Relaxed structures from a DFT study of O on N's site in free-standing monolayer ZrNCl (β)

They can include metastable forms and reference structures, such as a clean host or a free molecule. Learned potentials proposed many of the starting structures, and made any amorphous part.

A slab (Cl54N53OZr54, charge -1), relaxed in r2SCAN+rVV10:
162
Lattice="16.2167 9.3627 0 -16.2167 9.3627 0 0 0 22" pbc="T T F"
Cl -3.588 2.079 7.885
Cl 0.011 2.073 7.871
Cl 3.591 2.073 7.87
Cl -9.016 5.208 7.88
Cl -5.402 5.199 7.885
Cl -1.793 5.187 7.89
Cl 1.801 5.171 7.894
Cl 5.394 5.188 7.89
Cl 9.004 5.199 7.884
Cl -14.415 8.335 7.865
Cl -10.838 8.337 7.899
Cl -7.216 8.323 7.885
Cl -3.603 8.318 7.878
Cl 0.002 8.313 7.885
Cl 3.6 8.313 7.885
Cl 7.205 8.318 7.878
Cl 10.819 8.324 7.885
Cl 14.44 8.338 7.898
Cl -9.027 11.442 7.885
Cl -5.41 11.444 7.883
Cl -1.8 11.446 7.883
Cl 1.801 11.446 7.879
Cl 5.402 11.446 7.883
Cl 9.012 11.444 7.883
Cl -3.598 14.571 7.88
Cl 0.006 14.579 7.889
Cl 3.596 14.579 7.889
Zr -14.415 10.395 9.629
Zr -1.807 1.043 9.71
Zr -7.212 4.163 9.7
Zr -3.603 4.155 9.703
Zr 0.007 4.162 9.711
Zr 3.595 4.161 9.711
Zr -12.62 7.286 9.709
Zr -9.008 7.275 9.704
Zr -5.401 7.284 9.7
Zr -1.808 7.285 9.701
Zr 1.802 7.277 9.705
Zr 5.41 7.285 9.701
Zr 9.003 7.283 9.7
Zr -10.808 10.406 9.71
Zr -7.213 10.405 9.701
Zr -3.604 10.398 9.698
Zr 0.004 10.406 9.7
Zr 3.598 10.405 9.7
Zr 7.207 10.398 9.698
Zr 10.814 10.406 9.701
Zr -9.011 13.518 9.703
Zr -5.403 13.526 9.7
Zr -1.807 13.526 9.7
Zr 1.801 13.518 9.702
Zr 5.409 13.526 9.701
Zr -3.606 16.638 9.703
Zr 0.005 16.65 9.709
N -5.411 3.127 10.144
N -7.198 6.246 10.143
N -3.604 6.228 10.144
N -0.01 6.242 10.147
N 3.613 6.24 10.148
N 7.204 6.228 10.144
N 10.802 6.247 10.143
N -10.827 6.252 10.146
N -9.016 9.352 10.146
N -5.415 9.367 10.142
N -1.793 9.367 10.142
N 1.8 9.351 10.143
N 5.396 9.369 10.142
N 9.018 9.366 10.142
N 12.616 9.352 10.146
N -7.203 12.488 10.144
N -3.605 12.474 10.142
N -0.008 12.491 10.143
N 3.611 12.49 10.143
N 7.205 12.474 10.142
N -1.787 15.613 10.146
N 0.028 0.031 10.17
N -1.78 3.12 10.153
N 1.8 3.059 10.173
N 5.384 3.122 10.153
N -12.641 9.392 10.169
N 1.8 15.604 10.152
O 1.8 1.05 11.888
N -7.196 4.155 11.866
N -3.599 4.169 11.868
N 0.004 4.156 11.878
N 3.599 4.157 11.878
N 7.199 4.169 11.868
N -12.594 7.288 11.875
N -9.008 7.29 11.869
N -5.412 7.275 11.866
N -1.793 7.279 11.867
N 1.8 7.295 11.869
N 5.396 7.278 11.867
N 9.016 7.276 11.866
N 12.609 7.29 11.869
N -10.825 10.382 11.876
N -7.197 10.397 11.867
N -3.605 10.413 11.865
N -0.009 10.4 11.866
N 3.612 10.401 11.866
N 7.205 10.413 11.865
N 10.8 10.395 11.867
N 14.429 10.384 11.876
N -5.418 13.516 11.866
N -1.795 13.518 11.867
N 1.8 13.542 11.868
N 5.397 13.517 11.867
N -0.02 16.649 11.875
Zr -1.812 3.119 12.313
Zr 1.802 3.166 12.321
Zr -7.208 6.236 12.309
Zr -3.604 6.248 12.309
Zr 7.207 6.248 12.309
Zr 0.002 6.252 12.311
Zr 3.6 6.252 12.311
Zr -12.587 9.34 12.318
Zr -8.997 9.363 12.311
Zr -5.398 9.358 12.308
Zr -1.808 9.363 12.308
Zr 1.801 9.374 12.309
Zr 5.41 9.363 12.308
Zr 9 9.359 12.308
Zr 12.6 9.363 12.311
Zr -10.803 12.481 12.313
Zr -7.213 12.48 12.309
Zr -3.607 12.487 12.308
Zr 0.003 12.48 12.309
Zr 3.599 12.481 12.309
Zr 7.21 12.487 12.308
Zr 10.815 12.479 12.309
Zr -5.407 15.598 12.309
Zr -1.819 15.593 12.311
Zr 1.802 15.607 12.312
Zr 5.421 15.592 12.311
Zr -0.028 18.702 12.317
Cl -3.592 2.077 14.132
Cl 0.037 2.06 14.107
Cl 3.566 2.059 14.108
Cl -9.009 5.201 14.133
Cl -5.401 5.198 14.126
Cl -1.793 5.192 14.127
Cl 1.802 5.196 14.135
Cl 5.396 5.192 14.127
Cl 9.003 5.198 14.126
Cl -10.818 8.325 14.129
Cl -7.208 8.321 14.128
Cl -3.602 8.321 14.131
Cl 0 8.323 14.128
Cl 3.602 8.323 14.128
Cl 7.205 8.321 14.131
Cl 10.811 8.321 14.127
Cl 14.421 8.325 14.129
Cl -14.416 8.364 14.115
Cl -9.022 11.439 14.132
Cl -5.409 11.442 14.126
Cl -1.802 11.446 14.126
Cl 1.801 11.449 14.131
Cl 5.404 11.445 14.125
Cl 9.011 11.442 14.126
Cl -3.606 14.564 14.133
Cl 0.002 14.577 14.126
Cl 3.6 14.576 14.126

A slab (Cl54N53OZr54, charge -2, net moment 1 μB), relaxed in r2SCAN+rVV10:
162
Lattice="16.2167 9.3627 0 -16.2167 9.3627 0 0 0 22" pbc="T T F"
Cl -3.585 2.078 7.878
Cl 0.012 2.075 7.861
Cl 3.593 2.074 7.861
Cl -9.016 5.208 7.874
Cl -5.4 5.199 7.876
Cl -1.79 5.187 7.881
Cl 1.801 5.17 7.889
Cl 5.393 5.187 7.882
Cl 9.004 5.199 7.876
Cl -14.415 8.336 7.858
Cl -10.838 8.339 7.89
Cl -7.218 8.324 7.876
Cl -3.601 8.318 7.872
Cl 0.003 8.312 7.877
Cl 3.602 8.312 7.876
Cl 7.204 8.317 7.872
Cl 10.821 8.324 7.877
Cl 14.442 8.34 7.89
Cl -9.029 11.442 7.878
Cl -5.41 11.444 7.875
Cl -1.798 11.446 7.874
Cl 1.802 11.447 7.873
Cl 5.402 11.446 7.875
Cl 9.013 11.444 7.875
Cl -3.598 14.572 7.873
Cl 0.008 14.581 7.881
Cl 3.597 14.581 7.881
Zr -14.414 10.399 9.631
Zr -1.803 1.041 9.715
Zr -7.208 4.161 9.705
Zr -3.601 4.158 9.708
Zr 0.005 4.162 9.716
Zr 3.599 4.161 9.715
Zr -12.616 7.284 9.715
Zr -9.007 7.278 9.709
Zr -5.402 7.283 9.705
Zr -1.805 7.284 9.706
Zr 1.802 7.28 9.71
Zr 5.408 7.284 9.706
Zr 9.006 7.282 9.705
Zr -10.81 10.404 9.715
Zr -7.21 10.404 9.706
Zr -3.604 10.401 9.704
Zr 0.002 10.405 9.705
Zr 3.601 10.404 9.705
Zr 7.208 10.401 9.704
Zr 10.813 10.404 9.707
Zr -9.011 13.521 9.708
Zr -5.405 13.525 9.705
Zr -1.804 13.525 9.706
Zr 1.802 13.522 9.708
Zr 5.408 13.525 9.706
Zr -3.605 16.641 9.709
Zr 0.003 16.649 9.715
N -5.405 3.124 10.142
N -1.785 3.117 10.15
N -10.82 6.249 10.145
N -7.202 6.243 10.141
N -3.602 6.234 10.142
N -0.004 6.24 10.145
N 3.609 6.238 10.145
N 7.205 6.233 10.142
N 10.807 6.245 10.141
N -9.015 9.359 10.144
N -5.41 9.365 10.14
N -1.797 9.365 10.14
N 1.801 9.357 10.141
N 5.401 9.366 10.14
N 9.014 9.364 10.14
N 12.617 9.359 10.145
N -7.207 12.486 10.141
N -3.605 12.48 10.139
N -0.002 12.489 10.141
N 3.607 12.488 10.141
N 7.207 12.479 10.14
N -1.792 15.61 10.144
N 1.801 15.611 10.15
N 0.034 0.028 10.166
N 1.801 3.066 10.167
N 5.389 3.118 10.15
N -12.647 9.388 10.166
O 1.801 1.045 11.893
N -7.199 4.157 11.871
N -3.597 4.163 11.873
N 0.01 4.16 11.881
N 3.594 4.161 11.881
N 7.199 4.163 11.873
N -12.598 7.291 11.88
N -9.007 7.285 11.874
N -5.407 7.278 11.871
N -1.796 7.283 11.872
N 1.801 7.291 11.874
N 5.401 7.281 11.872
N 9.011 7.278 11.871
N 12.61 7.286 11.874
N -10.82 10.385 11.88
N -7.201 10.4 11.872
N -3.604 10.408 11.869
N -0.004 10.402 11.87
N 3.609 10.404 11.871
N 7.206 10.408 11.87
N 10.805 10.398 11.872
N 14.425 10.387 11.881
N -5.413 13.519 11.871
N -1.799 13.521 11.871
N 1.801 13.536 11.873
N 5.404 13.519 11.872
N -0.013 16.653 11.88
Zr -5.402 3.118 12.306
Zr -1.807 3.121 12.309
Zr 1.802 3.16 12.317
Zr -7.204 6.238 12.307
Zr -3.602 6.245 12.307
Zr 7.206 6.245 12.307
Zr 0.001 6.253 12.308
Zr 3.603 6.253 12.308
Zr -12.585 9.343 12.315
Zr -8.997 9.36 12.308
Zr -5.4 9.36 12.305
Zr -1.805 9.365 12.306
Zr 1.802 9.371 12.306
Zr 5.408 9.364 12.306
Zr 9.004 9.36 12.306
Zr 12.601 9.36 12.308
Zr -10.807 12.482 12.309
Zr -7.211 12.481 12.306
Zr -3.606 12.485 12.305
Zr 0.001 12.482 12.306
Zr 3.602 12.483 12.306
Zr 7.211 12.484 12.306
Zr -5.409 15.6 12.306
Zr -1.814 15.595 12.307
Zr 1.802 15.604 12.309
Zr 5.418 15.595 12.308
Zr -0.028 18.706 12.316
Cl -3.587 2.078 14.141
Cl 0.04 2.064 14.118
Cl 3.565 2.058 14.118
Cl -9.01 5.203 14.142
Cl -5.398 5.199 14.137
Cl -1.789 5.189 14.137
Cl 1.802 5.192 14.141
Cl 5.392 5.188 14.137
Cl 9.002 5.198 14.137
Cl -10.821 8.329 14.14
Cl -7.209 8.322 14.139
Cl -3.601 8.32 14.14
Cl 0.002 8.32 14.139
Cl 3.602 8.321 14.139
Cl 7.204 8.32 14.14
Cl 10.813 8.322 14.138
Cl 14.425 8.327 14.139
Cl -14.412 8.367 14.123
Cl -9.026 11.439 14.141
Cl -5.409 11.442 14.137
Cl -1.8 11.445 14.137
Cl 1.802 11.448 14.14
Cl 5.404 11.445 14.137
Cl 9.012 11.442 14.138
Cl -3.603 14.566 14.141
Cl 0.002 14.579 14.136
Cl 3.601 14.579 14.137

A slab (Cl54N53OZr54, charge +1), relaxed in rev-vdW-DF2:
162
Lattice="16.242 9.3773 0 -16.242 9.3773 0 0 0 22" pbc="T T F"
Cl -3.592 2.082 7.899
Cl 0.009 2.078 7.877
Cl 3.599 2.077 7.878
Cl -9.031 5.217 7.894
Cl -5.411 5.208 7.893
Cl -1.795 5.196 7.899
Cl 1.804 5.179 7.907
Cl 5.404 5.195 7.899
Cl 9.02 5.208 7.894
Cl -14.437 8.346 7.877
Cl -7.229 8.338 7.894
Cl -3.608 8.332 7.892
Cl 0.003 8.326 7.895
Cl 3.607 8.326 7.895
Cl 7.218 8.331 7.893
Cl 10.838 8.337 7.894
Cl -10.856 8.351 7.907
Cl 14.464 8.35 7.907
Cl -9.042 11.46 7.899
Cl -5.418 11.463 7.892
Cl -1.801 11.464 7.892
Cl 1.805 11.465 7.894
Cl 5.411 11.464 7.893
Cl 9.027 11.462 7.892
Cl -3.602 14.595 7.894
Cl 0.007 14.603 7.899
Cl 3.602 14.603 7.899
Zr 1.805 1.041 9.619
Zr -1.802 1.042 9.7
Zr -7.219 4.167 9.69
Zr -3.609 4.168 9.693
Zr 0.001 4.165 9.7
Zr 3.608 4.165 9.7
Zr 7.218 4.168 9.694
Zr -12.634 7.295 9.7
Zr -9.023 7.293 9.694
Zr -5.414 7.293 9.69
Zr -1.805 7.294 9.691
Zr 1.804 7.294 9.695
Zr 5.415 7.294 9.692
Zr 9.023 7.293 9.691
Zr 12.632 7.293 9.694
Zr -10.831 10.419 9.7
Zr -7.218 10.42 9.691
Zr -3.609 10.419 9.689
Zr 0 10.42 9.691
Zr 3.609 10.419 9.691
Zr 7.219 10.419 9.689
Zr 10.827 10.42 9.691
Zr -5.414 13.545 9.691
Zr -1.804 13.544 9.691
Zr 1.805 13.545 9.694
Zr 5.414 13.544 9.691
Zr 0.001 16.673 9.7
N -5.41 3.126 10.148
N -3.608 6.248 10.148
N 7.217 6.248 10.149
N -7.22 6.252 10.147
N 10.83 6.253 10.148
N -5.415 9.377 10.146
N -1.804 9.376 10.146
N 1.805 9.375 10.148
N 5.413 9.376 10.147
N 9.024 9.377 10.146
N -7.223 12.504 10.148
N -3.609 12.505 10.146
N 0.002 12.506 10.148
N 3.607 12.506 10.148
N 7.218 12.504 10.146
N 0.041 0.024 10.178
N -1.794 3.119 10.159
N 1.804 3.078 10.178
N 5.402 3.119 10.159
N 0.001 6.243 10.152
N 3.609 6.243 10.152
N -10.835 6.256 10.151
N -12.675 9.401 10.178
N -9.031 9.381 10.151
N 12.641 9.381 10.151
N -1.797 15.634 10.152
N 1.805 15.642 10.159
O 1.805 1.042 11.887
N -7.216 4.166 11.861
N -3.602 4.163 11.864
N 0.014 4.169 11.873
N 3.595 4.169 11.873
N 7.211 4.163 11.865
N -12.624 7.305 11.873
N -9.022 7.293 11.865
N -5.412 7.292 11.861
N -1.804 7.294 11.863
N 1.805 7.295 11.866
N 5.413 7.294 11.863
N 9.021 7.292 11.862
N 12.631 7.293 11.865
N -10.834 10.406 11.873
N -7.218 10.418 11.863
N -3.61 10.419 11.861
N 0 10.422 11.862
N 3.609 10.422 11.862
N 7.219 10.419 11.861
N 10.828 10.418 11.863
N 14.443 10.406 11.873
N -5.416 13.544 11.862
N -1.806 13.545 11.863
N 5.415 13.545 11.863
N 1.805 13.554 11.865
N -0.008 16.683 11.873
Zr -5.415 3.125 12.319
Zr -1.809 3.128 12.325
Zr 5.419 3.128 12.325
Zr 1.804 3.167 12.332
Zr -7.214 6.249 12.318
Zr 10.823 6.249 12.319
Zr -3.609 6.253 12.319
Zr -0.003 6.266 12.322
Zr 3.612 6.266 12.322
Zr 7.219 6.253 12.32
Zr -12.597 9.357 12.332
Zr -9.01 9.372 12.322
Zr -5.411 9.376 12.317
Zr -1.806 9.381 12.318
Zr 1.804 9.383 12.319
Zr 5.415 9.381 12.318
Zr 9.02 9.376 12.318
Zr 12.619 9.373 12.322
Zr 16.206 9.357 12.332
Zr -7.217 12.502 12.319
Zr -3.612 12.501 12.318
Zr -0.001 12.503 12.319
Zr 3.611 12.503 12.319
Zr 7.222 12.501 12.318
Zr -1.816 15.62 12.322
Zr 1.805 15.624 12.325
Zr 5.425 15.619 12.322
Cl -3.598 2.08 14.118
Cl 0.034 2.065 14.102
Cl 3.574 2.062 14.102
Cl -9.022 5.21 14.119
Cl -5.41 5.207 14.117
Cl -1.798 5.201 14.119
Cl 1.804 5.205 14.123
Cl 5.405 5.201 14.119
Cl 9.019 5.206 14.117
Cl -10.832 8.338 14.123
Cl -7.218 8.333 14.119
Cl -3.608 8.334 14.117
Cl 0 8.337 14.119
Cl 3.609 8.337 14.119
Cl 7.217 8.334 14.117
Cl 10.828 8.334 14.119
Cl 14.441 8.338 14.123
Cl -14.437 8.376 14.102
Cl -9.035 11.456 14.119
Cl -5.416 11.46 14.117
Cl -1.805 11.464 14.117
Cl 1.805 11.468 14.117
Cl 5.414 11.464 14.117
Cl 9.026 11.461 14.117
Cl -3.61 14.587 14.119
Cl 0.002 14.599 14.119
Cl 3.608 14.599 14.119

A slab (Cl54N53OZr54, net moment 1 μB), relaxed in rev-vdW-DF2:
162
Lattice="16.242 9.3773 0 -16.242 9.3773 0 0 0 22" pbc="T T F"
Cl -3.592 2.082 7.891
Cl 0.011 2.079 7.873
Cl 3.599 2.079 7.872
Cl -9.03 5.216 7.886
Cl -5.41 5.207 7.889
Cl -1.794 5.195 7.894
Cl 1.803 5.179 7.899
Cl 5.403 5.197 7.894
Cl 9.02 5.209 7.888
Cl -14.438 8.347 7.87
Cl -10.854 8.35 7.902
Cl -7.228 8.337 7.889
Cl -3.608 8.331 7.884
Cl 0.003 8.326 7.889
Cl 3.606 8.326 7.889
Cl 7.217 8.332 7.884
Cl 10.837 8.338 7.889
Cl 14.463 8.352 7.902
Cl -9.04 11.461 7.891
Cl -5.418 11.462 7.887
Cl -1.802 11.464 7.887
Cl 1.805 11.464 7.886
Cl 5.411 11.464 7.887
Cl 9.028 11.462 7.887
Cl -3.603 14.594 7.886
Cl 0.007 14.602 7.893
Cl 3.602 14.602 7.893
Zr -14.437 10.416 9.624
Zr -1.806 1.044 9.705
Zr -7.221 4.169 9.695
Zr -3.609 4.165 9.698
Zr 0.005 4.168 9.705
Zr 3.605 4.167 9.706
Zr -12.636 7.296 9.705
Zr -9.022 7.29 9.699
Zr -5.411 7.295 9.695
Zr -1.808 7.295 9.696
Zr 1.805 7.291 9.7
Zr 5.417 7.295 9.696
Zr 9.02 7.294 9.696
Zr -10.827 10.421 9.705
Zr -7.221 10.421 9.696
Zr -3.609 10.417 9.694
Zr 0.002 10.421 9.695
Zr 3.607 10.421 9.695
Zr 7.219 10.417 9.694
Zr 10.83 10.421 9.697
Zr -9.024 13.542 9.699
Zr -5.412 13.547 9.696
Zr -1.807 13.546 9.696
Zr 1.805 13.542 9.698
Zr 5.416 13.546 9.696
Zr -3.61 16.667 9.699
Zr 0.003 16.674 9.705
N -5.414 3.129 10.145
N -3.608 6.243 10.145
N -0.004 6.247 10.149
N 3.614 6.246 10.149
N 7.217 6.243 10.146
N -10.839 6.259 10.148
N -7.215 6.254 10.144
N 10.824 6.255 10.145
N -9.03 9.374 10.148
N -5.419 9.38 10.143
N -1.8 9.379 10.143
N 1.804 9.371 10.145
N 5.409 9.38 10.143
N 9.029 9.379 10.144
N 12.639 9.374 10.148
N -7.218 12.506 10.145
N -3.609 12.499 10.143
N -0.002 12.509 10.145
N 3.612 12.508 10.145
N 7.218 12.499 10.143
N -1.793 15.636 10.148
N 0.034 0.028 10.173
N -1.788 3.123 10.155
N 1.804 3.072 10.174
N 5.398 3.123 10.155
N -12.667 9.404 10.172
N 1.804 15.635 10.155
O 1.805 1.046 11.887
N -7.211 4.164 11.865
N -3.602 4.17 11.868
N 0.009 4.167 11.877
N 3.601 4.167 11.877
N 7.211 4.17 11.869
N -12.618 7.302 11.876
N -9.022 7.298 11.869
N -5.416 7.289 11.865
N -1.799 7.293 11.867
N 1.804 7.301 11.869
N 5.409 7.292 11.867
N 9.026 7.29 11.866
N 12.631 7.298 11.869
N -10.838 10.403 11.876
N -7.213 10.416 11.867
N -3.609 10.425 11.864
N -0.004 10.419 11.866
N 3.614 10.42 11.866
N 7.218 10.424 11.865
N 10.822 10.415 11.867
N 14.448 10.403 11.877
N -5.421 13.541 11.866
N -1.801 13.542 11.867
N 5.411 13.542 11.866
N 1.804 13.559 11.868
N -0.014 16.679 11.876
Zr -5.412 3.123 12.315
Zr -1.812 3.127 12.32
Zr 1.805 3.17 12.327
Zr -7.216 6.247 12.314
Zr -3.609 6.256 12.315
Zr 0 6.264 12.317
Zr 3.609 6.264 12.317
Zr 7.218 6.256 12.315
Zr -12.602 9.356 12.326
Zr -9.01 9.376 12.317
Zr -5.408 9.375 12.314
Zr -1.808 9.379 12.314
Zr 1.805 9.386 12.315
Zr 5.417 9.379 12.314
Zr 9.017 9.375 12.314
Zr 12.62 9.376 12.317
Zr -10.821 12.503 12.32
Zr -7.221 12.501 12.315
Zr -3.612 12.504 12.314
Zr 0.002 12.501 12.315
Zr 3.608 12.502 12.315
Zr 7.221 12.504 12.314
Zr -5.417 15.624 12.315
Zr -1.818 15.618 12.317
Zr 1.805 15.628 12.319
Zr 5.428 15.618 12.317
Zr -0.031 18.733 12.325
Cl -3.597 2.081 14.127
Cl 0.038 2.066 14.105
Cl 3.573 2.062 14.107
Cl -9.022 5.21 14.128
Cl -5.408 5.206 14.122
Cl -1.795 5.201 14.124
Cl 1.805 5.205 14.13
Cl 5.404 5.202 14.125
Cl 9.018 5.207 14.124
Cl -10.833 8.338 14.127
Cl -7.218 8.333 14.125
Cl -3.607 8.333 14.126
Cl 0.001 8.336 14.125
Cl 3.608 8.336 14.125
Cl 7.216 8.335 14.126
Cl 10.828 8.335 14.125
Cl 14.443 8.338 14.127
Cl -14.437 8.376 14.11
Cl -9.034 11.457 14.128
Cl -5.416 11.459 14.123
Cl -1.804 11.463 14.123
Cl 1.805 11.467 14.126
Cl 5.414 11.464 14.123
Cl 9.026 11.461 14.123
Cl -3.61 14.587 14.128
Cl 0.002 14.6 14.124
Cl 3.606 14.599 14.124
